Relaxed structures: BaIr2

Films of BaIr2 with (001) faces were cut to different thicknesses. Each has the bulk's composition, and bare surfaces. The in-plane lattice was held at the bulk's, and all atoms relaxed.

BaIr2 (P4332), relaxed in PBEsol:
{"group": "P4_332", "cell": {"a": 6.693}, "sites": [["Ba", "4a", 0.125, 0.125, 0.125], ["Ir", "8c", 0.0968, 0.5968, 0.9032]]}

BaIr2 (P4332), relaxed in r2SCAN+SOC:
{"group": "P4_332", "cell": {"a": 6.746}, "sites": [["Ba", "4a", 0.125, 0.125, 0.125], ["Ir", "8c", 0.098, 0.598, 0.902]]}

The (001) surface of BaIr2 (P4332), 5.0 Å film, relaxed in r2SCAN:
9
Lattice="6.7453 0 0 0 6.7453 0 0 0 16.7242" pbc="T T F"
Ir 3.026 0.584 6.349
Ba 5.753 5.776 6.651
Ir 4.341 2.264 7.361
Ir 2.437 5.739 8.002
Ba 0.896 2.582 8.362
Ir 4.053 4.123 8.722
Ir 0.578 6.027 9.363
Ba 4.09 0.695 10.074
Ir 5.643 4.713 10.375

The (001) surface of BaIr2 (P4332), 5.0 Å film, relaxed in PBEsol:
9
Lattice="6.6928 0 0 0 6.6928 0 0 0 16.7242" pbc="T T F"
Ir 3.032 0.574 6.336
Ba 5.698 5.709 6.673
Ir 4.329 2.221 7.403
Ir 2.421 5.699 7.99
Ba 0.894 2.567 8.362
Ir 4.026 4.094 8.735
Ir 0.547 6.002 9.321
Ba 4.036 0.679 10.052
Ir 5.594 4.705 10.388

The (001) surface of BaIr2 (P4332), 6.7 Å film, relaxed in r2SCAN:
12
Lattice="6.7453 0 0 0 6.7453 0 0 0 18.3975" pbc="T T F"
Ir 2.918 0.441 6.414
Ba 5.674 5.768 6.626
Ir 4.29 2.188 7.27
Ba 0.912 2.489 8.234
Ir 2.397 5.665 8.161
Ir 4.044 4.043 8.682
Ir 0.672 6.075 9.715
Ba 4.285 0.884 10.163
Ir 5.77 4.453 10.236
Ir 0.918 1.185 11.128
Ba 2.302 4.35 11.771
Ir 6.29 2.931 11.983

The (001) surface of BaIr2 (P4332), 6.7 Å film, relaxed in PBEsol:
12
Lattice="6.6928 0 0 0 6.6928 0 0 0 18.3975" pbc="T T F"
Ir 2.908 0.424 6.397
Ba 5.63 5.715 6.693
Ir 4.263 2.141 7.307
Ir 2.37 5.622 8.148
Ba 0.907 2.468 8.238
Ir 4 4.001 8.7
Ir 0.653 6.038 9.697
Ba 4.253 0.878 10.16
Ir 5.717 4.417 10.25
Ir 0.917 1.205 11.091
Ba 2.284 4.324 11.704
Ir 6.255 2.923 12

The (001) surface of BaIr2 (P4332), 8.4 Å film, relaxed in r2SCAN:
15
Lattice="6.7453 0 0 0 6.7453 0 0 0 20.0709" pbc="T T F"
Ir 2.865 0.5 6.507
Ba 5.614 5.787 6.578
Ir 4.307 2.27 7.17
Ba 0.858 2.501 8.201
Ir 2.301 5.68 8.198
Ir 3.992 4.064 8.651
Ir 0.608 6.093 9.81
Ba 4.203 0.856 10.035
Ir 5.711 4.451 10.261
Ir 0.995 1.067 11.42
Ir 6.124 2.758 11.873
Ba 2.558 4.201 11.87
Ir 2.789 0.752 12.901
Ba 6.017 6.19 13.492
Ir 4.558 2.194 13.564

The (001) surface of BaIr2 (P4332), 8.4 Å film, relaxed in PBEsol:
15
Lattice="6.6928 0 0 0 6.6928 0 0 0 20.0709" pbc="T T F"
Ir 2.856 0.503 6.505
Ba 5.579 5.742 6.655
Ir 4.307 2.233 7.212
Ba 0.856 2.484 8.228
Ir 2.275 5.649 8.194
Ir 3.945 4.032 8.666
Ir 0.59 6.063 9.799
Ba 4.167 0.853 10.035
Ir 5.65 4.429 10.272
Ir 0.987 1.075 11.405
Ba 2.536 4.164 11.843
Ir 6.063 2.744 11.877
Ir 2.786 0.713 12.859
Ba 5.971 6.134 13.416
Ir 4.516 2.164 13.566

The (001) surface of BaIr2 (P4332), 10.0 Å film, relaxed in r2SCAN:
18
Lattice="6.7453 0 0 0 6.7453 0 0 0 21.7442" pbc="T T F"
Ir 2.883 0.53 6.513
Ba 5.634 5.825 6.552
Ir 4.327 2.303 7.154
Ba 0.872 2.53 8.189
Ir 2.312 5.717 8.213
Ir 4.024 4.107 8.626
Ir 0.615 6.144 9.824
Ba 4.224 0.883 9.994
Ir 5.727 4.464 10.263
Ir 1.018 1.092 11.481
Ba 2.521 4.256 11.75
Ir 6.131 2.771 11.921
Ir 2.721 0.734 13.118
Ir 4.433 2.345 13.532
Ba 5.873 5.903 13.556
Ir 2.418 5.675 14.59
Ba 1.111 2.452 15.192
Ir 3.862 3.903 15.231

The (001) surface of BaIr2 (P4332), 10.0 Å film, relaxed in PBEsol:
18
Lattice="6.6928 0 0 0 6.6928 0 0 0 21.7442" pbc="T T F"
Ir 2.879 0.527 6.512
Ba 5.609 5.777 6.641
Ir 4.329 2.257 7.209
Ba 0.877 2.508 8.226
Ir 2.294 5.685 8.213
Ir 3.982 4.071 8.647
Ir 0.605 6.108 9.82
Ba 4.19 0.876 10.009
Ir 5.674 4.442 10.278
Ir 1.018 1.096 11.467
Ba 2.503 4.222 11.735
Ir 6.088 2.762 11.925
Ir 2.71 0.724 13.097
Ir 4.399 2.339 13.531
Ba 5.816 5.854 13.519
Ir 2.363 5.604 14.535
Ba 1.084 2.43 15.103
Ir 3.814 3.873 15.233

The (001) surface of BaIr2 (P4332), 10.0 Å film, relaxed in r2SCAN+SOC:
18
Lattice="6.7457 0 0 0 6.7457 0 0 0 21.7442" pbc="T T F"
Ir 2.876 0.538 6.513
Ba 5.655 5.827 6.56
Ir 4.335 2.302 7.144
Ba 0.873 2.532 8.204
Ir 2.317 5.72 8.205
Ir 4.025 4.103 8.624
Ir 0.619 6.141 9.82
Ba 4.227 0.881 9.999
Ir 5.729 4.461 10.262
Ir 1.017 1.088 11.482
Ba 2.519 4.254 11.745
Ir 6.127 2.768 11.924
Ir 2.72 0.73 13.12
Ir 4.429 2.347 13.54
Ba 5.873 5.905 13.541
Ir 2.411 5.675 14.6
Ba 1.091 2.454 15.184
Ir 3.87 3.911 15.231
